Relaxed crystal structures

Ag2In2Te3S (C2), relaxed in HSE06+D3:
{"group": "C2", "cell": {"a": 13.588, "b": 6.31, "c": 6.209, "beta": 116.12}, "sites": [["Ag", "4c", 0.1116, 0, 0.8274], ["In", "4c", 0.1216, 0.468, 0.3819], ["Te", "2a", 0, 0.7319, 0], ["Te", "4c", 0.2483, 0.2217, 0.2369], ["S", "2b", 0, 0.2529, 0.5]]}

ZnIn2GeN4 (I-42m), relaxed in HSE06+D3:
{"group": "I-42m", "cell": {"a": 4.733, "c": 9.293}, "sites": [["Zn", "2a", 0, 0, 0], ["In", "4d", 0, 0.5, 0.25], ["Ge", "2b", 0, 0, 0.5], ["N", "8i", 0.2316, 0.2316, 0.3891]]}

ZnIn2GeN4 (Pc), relaxed in HSE06+D3:
{"group": "Pn", "cell": {"a": 6.642, "b": 5.777, "c": 5.401, "beta": 90.03}, "sites": [["In", "2a", 0.25, 0.3374, 0], ["Zn", "2a", 0.7536, 0.3275, 0.0007], ["In", "2a", 0.5029, 0.8447, -0.0004], ["Ge", "2a", 0.0019, 0.8279, 0.0024], ["N", "2a", 0.2745, 0.3321, 0.396], ["N", "2a", 0.7298, 0.3161, 0.3772], ["N", "2a", 0.4953, 0.8664, 0.3959], ["N", "2a", 0.0092, 0.8177, 0.3443]]}

AgCdInS3 (C2221), relaxed in HSE06+D3:
{"group": "C222_1", "cell": {"a": 16.954, "b": 5.871, "c": 5.781}, "sites": [["Ag", "4a", 0.0842, 0, 0], ["In", "4a", 0.4185, 0, 0], ["Cd", "4a", 0.7475, 0, 0], ["S", "4b", 0, 0.7417, 0.25], ["S", "8c", 0.8349, 0.2543, 0.239]]}

AgIn3As2S2 (P-4m2), relaxed in HSE06+D3:
{"group": "P-4m2", "cell": {"a": 4.165, "c": 11.757}, "sites": [["Ag", "1a", 0, 0, 0], ["In", "1d", 0, 0, 0.5], ["In", "2f", 0.5, 0.5, 0.239], ["As", "2g", 0, 0.5, 0.3692], ["S", "2g", 0, 0.5, 0.8777]]}

AgIn3As2Se2 (P-4m2), relaxed in HSE06+D3:
{"group": "P-4m2", "cell": {"a": 4.226, "c": 12.16}, "sites": [["Ag", "1a", 0, 0, 0], ["In", "1d", 0, 0, 0.5], ["In", "2f", 0.5, 0.5, 0.251], ["As", "2g", 0, 0.5, 0.3752], ["Se", "2g", 0, 0.5, 0.8732]]}
